Relaxed structures from a DFT study of these cases:
- Cu (Fm-3m)
- pseudomorphic Cu on bare WC(0001), ending in W

They can include metastable forms and reference structures, such as a clean host or a free molecule. Learned potentials proposed many of the starting structures, and made any amorphous part.

Whole layers (C3CuW4), relaxed in r2SCAN+rVV10 with the first 3 atoms held:
8
Lattice="2.5176 1.4536 0 -2.5176 1.4536 0 0 0 30.5" pbc="T T F"
W 0 0 2
C -0.839 1.454 3.416
W 0 0 4.833
C -0.839 1.453 6.251
W 0 2.907 7.668
C -0.839 1.453 9.096
W 0 2.907 10.48
Cu 0.84 1.453 12.562

Whole layers (C3CuW4), relaxed in r2SCAN+rVV10 with the first 3 atoms held:
8
Lattice="2.5176 1.4536 0 -2.5176 1.4536 0 0 0 30.5" pbc="T T F"
W 0 0 2
C -0.839 1.454 3.416
W 0 0 4.833
C -0.839 1.454 6.249
W 0 0 7.668
C -0.839 1.454 9.092
W -2.517 1.453 10.477
Cu -0.838 1.453 12.505

Whole layers (C3CuW4), relaxed in PBEsol with the first 3 atoms held:
8
Lattice="2.5176 1.4536 0 -2.5176 1.4536 0 0 0 30.5" pbc="T T F"
W 0 0 2
C -0.839 1.454 3.416
W 0 0 4.833
C -0.839 1.454 6.244
W 0 0 7.659
C -0.839 1.454 9.078
W 0 0.001 10.457
Cu -0.839 1.454 12.472

Whole layers (C3CuW4), relaxed in rev-vdW-DF2 with the first 3 atoms held:
8
Lattice="2.5176 1.4536 0 -2.5176 1.4536 0 0 0 30.5" pbc="T T F"
W 0 0 2
C -0.839 1.454 3.416
W 0 0 4.833
C -0.839 1.454 6.256
W 0 0 7.681
C -0.839 1.454 9.111
W 0 0 10.501
Cu -0.839 1.454 12.556

Whole layers (C3CuW4), relaxed in RPBE with the first 3 atoms held:
8
Lattice="2.5176 1.4536 0 -2.5176 1.4536 0 0 0 30.5" pbc="T T F"
W 0 0 2
C -0.839 1.454 3.416
W 0 0 4.833
C -0.839 1.453 6.268
W 0 2.907 7.703
C -0.839 1.453 9.146
W 0 2.907 10.544
Cu -0.839 1.453 12.656

Whole layers (C3Cu2W4), relaxed in r2SCAN+rVV10 with the first 3 atoms held:
9
Lattice="2.5176 1.4536 0 -2.5176 1.4536 0 0 0 30.5" pbc="T T F"
W 0 0 2
C -0.839 1.454 3.416
W 0 0 4.833
C -0.839 1.454 6.256
W 0 0 7.667
C -0.839 1.454 9.102
W 0 0 10.466
Cu -0.839 1.454 12.521
Cu 0 0 14.274

Whole layers (C3Cu2W4), relaxed in r2SCAN+rVV10 with the first 3 atoms held:
9
Lattice="2.5176 1.4536 0 -2.5176 1.4536 0 0 0 30.5" pbc="T T F"
W 0 0 2
C -0.839 1.454 3.416
W 0 0 4.833
C -0.839 1.454 6.256
W 0 0 7.667
C -0.84 1.453 9.103
W -0.001 0 10.469
Cu -0.84 1.454 12.519
Cu 0.839 1.454 14.26

Whole layers (C3Cu2W4), relaxed in r2SCAN+rVV10 with the first 3 atoms held:
9
Lattice="2.5176 1.4536 0 -2.5176 1.4536 0 0 0 30.5" pbc="T T F"
W 0 0 2
C -0.839 1.454 3.416
W 0 0 4.833
C -0.839 1.454 6.254
W 0 0 7.669
C -0.839 1.453 9.099
W 0 0 10.473
Cu 0.839 1.454 12.583
Cu 0 0 14.343

Whole layers (C3Cu2W4), relaxed in r2SCAN+rVV10 with the first 3 atoms held:
9
Lattice="2.5176 1.4536 0 -2.5176 1.4536 0 0 0 30.5" pbc="T T F"
W 0 0 2
C -0.839 1.454 3.416
W 0 0 4.833
C -0.839 1.454 6.255
W 0.001 0 7.668
C -0.838 1.454 9.1
W -2.517 1.454 10.473
Cu 0.839 1.454 12.576
Cu -0.839 1.454 14.319

Whole layers (C3Cu2W4), relaxed in PBEsol with the first 3 atoms held:
9
Lattice="2.5176 1.4536 0 -2.5176 1.4536 0 0 0 30.5" pbc="T T F"
W 0 0 2
C -0.839 1.454 3.416
W 0 0 4.833
C -0.839 1.453 6.25
W 0 2.907 7.659
C -0.839 1.453 9.089
W 0 2.907 10.452
Cu -0.839 1.453 12.491
Cu 0.839 1.453 14.233

Whole layers (C3Cu2W4), relaxed in rev-vdW-DF2 with the first 3 atoms held:
9
Lattice="2.5176 1.4536 0 -2.5176 1.4536 0 0 0 30.5" pbc="T T F"
W 0 0 2
C -0.839 1.454 3.416
W 0 0 4.833
C -0.839 1.453 6.262
W 0 2.906 7.681
C -0.84 1.452 9.122
W 0 2.906 10.496
Cu -0.839 1.453 12.565
Cu 0.839 1.453 14.355

Whole layers (C3Cu2W4), relaxed in RPBE with the first 3 atoms held:
9
Lattice="2.5176 1.4536 0 -2.5176 1.4536 0 0 0 30.5" pbc="T T F"
W 0 0 2
C -0.839 1.454 3.416
W 0 0 4.833
C -0.839 1.454 6.275
W 0 0.002 7.703
C -0.839 1.455 9.156
W 0.001 0.002 10.539
Cu -0.839 1.455 12.662
Cu 0.84 1.455 14.531

Whole layers (C3Cu3W4), relaxed in r2SCAN+rVV10 with the first 3 atoms held:
10
Lattice="2.5176 1.4536 0 -2.5176 1.4536 0 0 0 30.5" pbc="T T F"
W 0 0 2
C -0.839 1.454 3.416
W 0 0 4.833
C -0.839 1.455 6.253
W 0.001 0.002 7.669
C -0.838 1.456 9.098
W 0.001 0.003 10.473
Cu -0.838 1.457 12.533
Cu 0.84 1.457 14.37
Cu -0.838 1.457 16.144

Whole layers (C3Cu3W4), relaxed in r2SCAN+rVV10 with the first 3 atoms held:
10
Lattice="2.5176 1.4536 0 -2.5176 1.4536 0 0 0 30.5" pbc="T T F"
W 0 0 2
C -0.839 1.454 3.416
W 0 0 4.833
C -0.839 1.454 6.252
W -2.517 1.453 7.668
C -0.838 1.453 9.098
W -2.517 1.453 10.472
Cu -0.838 1.453 12.53
Cu 0.841 1.453 14.369
Cu -2.516 1.453 16.14

Whole layers (C3Cu3W4), relaxed in r2SCAN+rVV10 with the first 3 atoms held:
10
Lattice="2.5176 1.4536 0 -2.5176 1.4536 0 0 0 30.5" pbc="T T F"
W 0 0 2
C -0.839 1.454 3.416
W 0 0 4.833
C -0.839 1.453 6.252
W 0 2.906 7.668
C -0.839 1.452 9.097
W 0 2.906 10.469
Cu -0.839 1.452 12.534
Cu 0 2.906 14.389
Cu -0.839 1.452 16.164

Whole layers (C3Cu3W4), relaxed in r2SCAN+rVV10 with the first 3 atoms held:
10
Lattice="2.5176 1.4536 0 -2.5176 1.4536 0 0 0 30.5" pbc="T T F"
W 0 0 2
C -0.839 1.454 3.416
W 0 0 4.833
C -0.839 1.454 6.252
W 2.517 1.454 7.668
C -0.84 1.454 9.097
W 2.516 1.454 10.47
Cu -0.842 1.454 12.535
Cu 2.514 1.454 14.387
Cu 0.836 1.454 16.158

Whole layers (C3Cu3W4), relaxed in r2SCAN+rVV10 with the first 3 atoms held:
10
Lattice="2.5176 1.4536 0 -2.5176 1.4536 0 0 0 30.5" pbc="T T F"
W 0 0 2
C -0.839 1.454 3.416
W 0 0 4.833
C -0.839 1.454 6.253
W 0 0 7.669
C -0.839 1.454 9.099
W 0 0 10.474
Cu 0.839 1.454 12.596
Cu -0.839 1.454 14.419
Cu 0.839 1.454 16.19

Whole layers (C3Cu3W4), relaxed in r2SCAN+rVV10 with the first 3 atoms held:
10
Lattice="2.5176 1.4536 0 -2.5176 1.4536 0 0 0 30.5" pbc="T T F"
W 0 0 2
C -0.839 1.454 3.416
W 0 0 4.833
C -0.841 1.454 6.253
W 2.515 1.453 7.669
C -0.844 1.453 9.099
W 2.513 1.454 10.475
Cu 0.831 1.454 12.598
Cu -0.845 1.454 14.425
Cu 2.509 1.454 16.195

Whole layers (C3Cu3W4), relaxed in r2SCAN+rVV10 with the first 3 atoms held:
10
Lattice="2.5176 1.4536 0 -2.5176 1.4536 0 0 0 30.5" pbc="T T F"
W 0 0 2
C -0.839 1.454 3.416
W 0 0 4.833
C -0.839 1.454 6.252
W -2.517 1.453 7.669
C -0.839 1.453 9.098
W -2.517 1.453 10.473
Cu 0.839 1.453 12.604
Cu 0 0 14.446
Cu 0.839 1.453 16.219

Whole layers (C3Cu3W4), relaxed in r2SCAN+rVV10 with the first 3 atoms held:
10
Lattice="2.5176 1.4536 0 -2.5176 1.4536 0 0 0 30.5" pbc="T T F"
W 0 0 2
C -0.839 1.454 3.416
W 0 0 4.833
C -0.838 1.454 6.253
W -2.514 1.453 7.67
C -0.834 1.454 9.099
W -2.512 1.454 10.475
Cu 0.845 1.453 12.605
Cu -2.508 1.453 14.447
Cu -0.828 1.453 16.217

Whole layers (C3Cu3W4), relaxed in PBEsol with the first 3 atoms held:
10
Lattice="2.5176 1.4536 0 -2.5176 1.4536 0 0 0 30.5" pbc="T T F"
W 0 0 2
C -0.839 1.454 3.416
W 0 0 4.833
C -0.839 1.454 6.247
W -2.517 1.453 7.66
C -0.838 1.453 9.084
W -2.516 1.453 10.454
Cu -0.838 1.453 12.501
Cu 0.841 1.453 14.34
Cu -2.516 1.453 16.109

Whole layers (C3Cu3W4), relaxed in rev-vdW-DF2 with the first 3 atoms held:
10
Lattice="2.5176 1.4536 0 -2.5176 1.4536 0 0 0 30.5" pbc="T T F"
W 0 0 2
C -0.839 1.454 3.416
W 0 0 4.833
C -0.839 1.454 6.259
W 0 0 7.682
C -0.839 1.454 9.117
W 0 0 10.498
Cu -0.839 1.454 12.576
Cu 0.839 1.454 14.455
Cu 0 0 16.275

Whole layers (C3Cu3W4), relaxed in RPBE with the first 3 atoms held:
10
Lattice="2.5176 1.4536 0 -2.5176 1.4536 0 0 0 30.5" pbc="T T F"
W 0 0 2
C -0.839 1.454 3.416
W 0 0 4.833
C -0.84 1.454 6.272
W 2.516 1.454 7.703
C -0.842 1.454 9.152
W 2.515 1.454 10.54
Cu -0.842 1.454 12.674
Cu 0.836 1.454 14.635
Cu 2.515 1.454 16.53
